Relaxed surfaces of Sb2Mn4O9 (P-3c1)

Miller indices refer to the conventional cell with roughly a = 5.3 Å, c = 14.3 Å. A slab's termination, or an adsorbate's site, needn't be the most stable one. Unless it was free, the lattice is the bulk crystal's, which may come from another functional.

A (0001) slab with OH added as an adsorbate (1 H, 8 Mn, 19 O and 4 Sb atoms, net moment 1 μB), relaxed in r2SCAN+U with the first 9 atoms held:
32
Lattice="5.358 0 0 -2.679 4.6402 0 0 0 27.9798" pbc="T T F"
Mn -0.001 3.097 6.362
O 3.667 0.111 6.792
O 0.936 1.411 6.792
O 3.43 3.127 6.794
Sb -0.002 0.003 7.701
Mn 2.677 1.55 8.075
O 1.486 0.025 9.152
O 4.593 1.279 9.152
O 1.952 3.344 9.151
Mn -0.002 3.097 10.022
Sb 5.355 0.004 10.655
O 0.737 1.587 11.495
O -1.683 3.211 11.495
O 0.936 4.495 11.495
Mn 2.674 1.55 12.425
Mn -0.006 3.099 13.059
O 1.737 0.157 13.985
O 4.342 1.441 13.982
O 1.933 3.053 13.987
Sb 5.348 0.007 14.806
Mn 2.669 1.551 15.49
O 0.685 1.312 16.309
O -1.897 3.383 16.319
O 1.189 4.595 16.308
Mn -0.009 3.096 17.379
Sb 2.673 4.638 17.76
O 1.744 0.062 18.612
O -0.855 1.482 18.648
O 1.77 3.143 18.597
Mn 2.679 1.582 19.373
O 3.166 2.335 20.928
H -1.248 2.519 21.004

A (0001) slab with OH added as an adsorbate (1 H, 8 Mn, 19 O and 4 Sb atoms, net moment 1 μB), relaxed in r2SCAN+U with the first 9 atoms held:
32
Lattice="5.358 0 0 -2.679 4.6402 0 0 0 27.9798" pbc="T T F"
Mn -0.001 3.097 6.362
O 3.667 0.111 6.792
O 0.936 1.411 6.792
O 3.43 3.127 6.794
Sb -0.002 0.003 7.701
Mn 2.677 1.55 8.075
O 1.486 0.025 9.152
O 4.593 1.279 9.152
O 1.952 3.344 9.151
Mn -0.002 3.096 10.022
Sb 5.356 0.003 10.655
O 0.738 1.586 11.495
O -1.683 3.21 11.496
O 0.937 4.494 11.496
Mn 2.676 1.549 12.426
Mn -0.004 3.097 13.059
O 1.741 0.155 13.986
O 4.345 1.438 13.98
O 1.938 3.051 13.989
Sb 5.351 0.005 14.807
Mn 2.673 1.548 15.491
O 0.688 1.312 16.307
O -1.891 3.381 16.322
O 1.194 4.594 16.31
Mn -0.003 3.096 17.384
Sb -2.677 4.638 17.76
O 1.752 0.07 18.607
O 1.779 3.145 18.602
O -0.847 1.477 18.653
Mn 2.691 1.586 19.372
O 3.176 2.343 20.928
H -1.228 2.408 21.047

A (0001) slab with O added as an adsorbate (8 Mn, 19 O and 4 Sb atoms), relaxed in r2SCAN+U with the first 9 atoms held:
31
Lattice="5.358 0 0 -2.679 4.6402 0 0 0 27.9798" pbc="T T F"
Mn -0.001 3.097 6.362
O 3.667 0.111 6.792
O 0.936 1.411 6.792
O 3.43 3.127 6.794
Sb -0.002 0.003 7.701
Mn 2.677 1.55 8.075
O 1.486 0.025 9.152
O 4.593 1.279 9.152
O 1.952 3.344 9.151
Mn -0.002 3.093 10.021
Sb 2.678 4.636 10.654
O 0.738 1.578 11.497
O -1.681 3.2 11.489
O 0.938 4.487 11.493
Mn 2.679 1.536 12.425
Mn 0.004 3.073 13.055
O 1.753 0.126 13.983
O 4.36 1.413 13.988
O 1.945 3.026 13.976
Sb 2.684 4.612 14.804
Mn 2.702 1.517 15.486
O 0.734 1.307 16.295
O -1.893 3.359 16.306
O 1.228 4.575 16.326
Mn -0.027 3.073 17.354
Sb 0.075 0.035 17.755
O 1.802 3.107 18.555
O -0.916 4.525 18.632
O -0.759 1.474 18.671
Mn 2.789 1.362 19.552
O 1.891 3.093 20.043

A (0001) slab with O added as an adsorbate (8 Mn, 19 O and 4 Sb atoms, net moment 2 μB), relaxed in r2SCAN+U with the first 9 atoms held:
31
Lattice="5.358 0 0 -2.679 4.6402 0 0 0 27.9798" pbc="T T F"
Mn -0.001 3.097 6.362
O 3.667 0.111 6.792
O 0.936 1.411 6.792
O 3.43 3.127 6.794
Sb -0.002 0.003 7.701
Mn 2.677 1.55 8.075
O 1.486 0.025 9.152
O 4.593 1.279 9.152
O 1.952 3.344 9.151
Mn -0.002 3.096 10.023
Sb -0.002 0.003 10.655
O 0.738 1.586 11.496
O -1.682 3.21 11.496
O 0.937 4.494 11.496
Mn 2.677 1.549 12.426
Mn -0.002 3.097 13.06
O 1.743 0.158 13.983
O 4.344 1.439 13.984
O 1.939 3.052 13.987
Sb -0.003 0.005 14.804
Mn 2.675 1.554 15.496
O 0.682 1.324 16.301
O -1.894 3.398 16.316
O 1.185 4.584 16.31
Mn -0.011 3.106 17.394
Sb 5.345 0.02 17.752
O 1.734 0.075 18.602
O 4.464 1.513 18.589
O 1.84 3.125 18.612
Mn 2.659 1.563 19.385
O 3.081 1.522 20.944

A (0001) slab with O2H added as an adsorbate (1 H, 8 Mn, 20 O and 4 Sb atoms, net moment 3 μB), relaxed in r2SCAN+U with the first 9 atoms held:
33
Lattice="5.358 0 0 -2.679 4.6402 0 0 0 27.9798" pbc="T T F"
Mn -0.001 3.097 6.362
O 3.667 0.111 6.792
O 0.936 1.411 6.792
O 3.43 3.127 6.794
Sb -0.002 0.003 7.701
Mn 2.677 1.55 8.075
O 1.486 0.025 9.152
O 4.593 1.279 9.152
O 1.952 3.344 9.151
Mn 0 3.099 10.021
Sb 0 0.008 10.654
O 0.74 1.594 11.489
O -1.678 3.217 11.495
O 0.939 4.499 11.496
Mn 2.679 1.559 12.421
Mn 0.004 3.112 13.059
O 1.752 0.183 13.971
O 4.352 1.453 13.979
O 1.947 3.065 13.981
Sb 0.007 0.019 14.789
Mn 2.687 1.57 15.5
O 0.686 1.363 16.305
O -1.851 3.421 16.289
O 1.189 4.586 16.303
Mn 0.01 3.124 17.359
Sb 0.018 0.033 17.725
O 4.442 1.559 18.53
O 1.755 0.006 18.593
O 1.82 3.141 18.56
Mn 2.699 1.604 19.338
O 1.814 1.65 20.928
H -0.3 4.466 21.099
O 2.851 0.675 21.187

A (0001) slab with O2H added as an adsorbate (1 H, 8 Mn, 20 O and 4 Sb atoms, net moment 1 μB), relaxed in r2SCAN+U with the first 9 atoms held:
33
Lattice="5.358 0 0 -2.679 4.6402 0 0 0 27.9798" pbc="T T F"
Mn -0.001 3.097 6.362
O 3.667 0.111 6.792
O 0.936 1.411 6.792
O 3.43 3.127 6.794
Sb -0.002 0.003 7.701
Mn 2.677 1.55 8.075
O 1.486 0.025 9.152
O 4.593 1.279 9.152
O 1.952 3.344 9.151
Mn -0.003 3.097 10.021
Sb 5.354 0.004 10.655
O 0.735 1.588 11.494
O -1.684 3.211 11.495
O 0.934 4.495 11.495
Mn 2.673 1.55 12.423
Mn -0.008 3.099 13.06
O 1.736 0.16 13.984
O 4.338 1.441 13.984
O 1.933 3.053 13.987
Sb 5.347 0.007 14.808
Mn 2.666 1.556 15.488
O 0.678 1.318 16.306
O -1.904 3.396 16.321
O 1.175 4.588 16.311
Mn -0.023 3.089 17.407
Sb 5.328 0.016 17.752
O 1.703 0.027 18.636
O 4.487 1.5 18.637
O 1.82 3.122 18.614
Mn 2.597 1.53 19.414
O 2.762 0.828 21.138
O 3.151 2.193 21.36
H 2.352 2.601 21.736

A (0001) slab with O2H added as an adsorbate (1 H, 8 Mn, 20 O and 4 Sb atoms, net moment 1 μB), relaxed in r2SCAN+U with the first 9 atoms held:
33
Lattice="5.358 0 0 -2.679 4.6402 0 0 0 27.9798" pbc="T T F"
Mn -0.001 3.097 6.362
O 3.667 0.111 6.792
O 0.936 1.411 6.792
O 3.43 3.127 6.794
Sb -0.002 0.003 7.701
Mn 2.677 1.55 8.075
O 1.486 0.025 9.152
O 4.593 1.279 9.152
O 1.952 3.344 9.151
Mn -0.002 3.097 10.021
Sb -0.001 0.004 10.655
O 0.741 1.588 11.492
O -1.682 3.21 11.496
O 0.937 4.496 11.495
Mn 2.678 1.55 12.424
Mn 0.002 3.097 13.057
O 1.75 0.158 13.981
O 4.364 1.436 13.987
O 1.935 3.059 13.99
Sb 0.008 0.002 14.817
Mn 2.687 1.543 15.474
O 0.729 1.29 16.336
O -1.881 3.358 16.292
O 1.218 4.626 16.342
Mn 0.035 3.073 17.369
Sb -2.637 4.592 17.773
O 1.787 3.155 18.619
O -0.937 4.489 18.646
O -0.68 1.457 18.791
Mn 2.693 1.491 19.324
H 0.024 1.722 20.104
O 0.303 1.849 21.107
O 1.604 1.685 21.226

A (0001) slab with O2H added as an adsorbate (1 H, 8 Mn, 20 O and 4 Sb atoms, net moment 1 μB), relaxed in r2SCAN+U with the first 9 atoms held:
33
Lattice="5.358 0 0 -2.679 4.6402 0 0 0 27.9798" pbc="T T F"
Mn -0.001 3.097 6.362
O 3.667 0.111 6.792
O 0.936 1.411 6.792
O 3.43 3.127 6.794
Sb -0.002 0.003 7.701
Mn 2.677 1.55 8.075
O 1.486 0.025 9.152
O 4.593 1.279 9.152
O 1.952 3.344 9.151
Mn -0.002 3.096 10.021
Sb 5.356 0.003 10.655
O 0.739 1.587 11.493
O -1.683 3.209 11.496
O 0.936 4.495 11.494
Mn 2.676 1.548 12.424
Mn -0.001 3.094 13.057
O 1.746 0.154 13.982
O 4.359 1.433 13.987
O 1.931 3.054 13.989
Sb -2.675 4.638 14.816
Mn 2.683 1.539 15.476
O 0.722 1.286 16.333
O -1.884 3.355 16.289
O 1.214 4.62 16.342
Mn 0.032 3.067 17.364
Sb -2.638 4.589 17.771
O 1.796 3.137 18.607
O -0.933 4.495 18.635
O -0.69 1.445 18.799
Mn 2.687 1.488 19.349
H 0.059 1.768 20.108
O 0.379 1.99 21.076
O 1.667 1.706 21.175

A (0001) slab with O2H added as an adsorbate (1 H, 8 Mn, 20 O and 4 Sb atoms, net moment 1 μB), relaxed in r2SCAN+U with the first 9 atoms held:
33
Lattice="5.358 0 0 -2.679 4.6402 0 0 0 27.9798" pbc="T T F"
Mn -0.001 3.097 6.362
O 3.667 0.111 6.792
O 0.936 1.411 6.792
O 3.43 3.127 6.794
Sb -0.002 0.003 7.701
Mn 2.677 1.55 8.075
O 1.486 0.025 9.152
O 4.593 1.279 9.152
O 1.952 3.344 9.151
Mn -0.002 3.096 10.022
Sb -0.001 0.003 10.655
O 0.739 1.586 11.494
O -1.681 3.209 11.495
O 0.938 4.495 11.496
Mn 2.678 1.548 12.427
Mn 0.001 3.094 13.058
O 1.748 0.156 13.984
O 4.355 1.434 13.989
O 1.94 3.05 13.982
Sb -2.676 4.637 14.807
Mn 2.685 1.545 15.491
O 0.705 1.317 16.322
O -1.893 3.384 16.302
O 1.202 4.589 16.32
Mn 0 3.103 17.386
Sb 0.014 0.008 17.759
O 4.459 1.505 18.605
O 1.834 3.156 18.647
O -0.957 4.602 18.642
Mn 2.7 1.602 19.397
O 1.763 1.593 21.005
H -0.397 4.402 21.046
O 2.754 0.592 21.248

A (0001) slab (8 Mn, 18 O and 4 Sb atoms), relaxed in r2SCAN+U with the first 9 atoms held:
30
Lattice="5.358 0 0 -2.679 4.6402 0 0 0 27.9798" pbc="T T F"
Mn -0.001 3.097 6.362
O 3.667 0.111 6.792
O 0.936 1.411 6.792
O 3.43 3.127 6.794
Sb -0.002 0.003 7.701
Mn 2.677 1.55 8.075
O 1.486 0.025 9.152
O 4.593 1.279 9.152
O 1.952 3.344 9.151
Mn -0.002 3.096 10.021
Sb -0.002 0.002 10.655
O 0.74 1.586 11.493
O -1.682 3.208 11.493
O 0.937 4.495 11.494
Mn 2.677 1.548 12.418
Mn -0.001 3.094 13.059
O 1.74 0.147 13.985
O 4.358 1.434 13.985
O 1.936 3.056 13.986
Sb 5.357 0 14.824
Mn 2.678 1.547 15.457
O 0.724 1.299 16.328
O -1.918 3.364 16.327
O 1.19 4.619 16.327
Mn -0.002 3.094 17.406
Sb 5.356 0 17.778
O -0.755 1.516 18.686
O 1.74 3.232 18.686
O -0.993 4.532 18.688
Mn 2.676 1.546 19.117
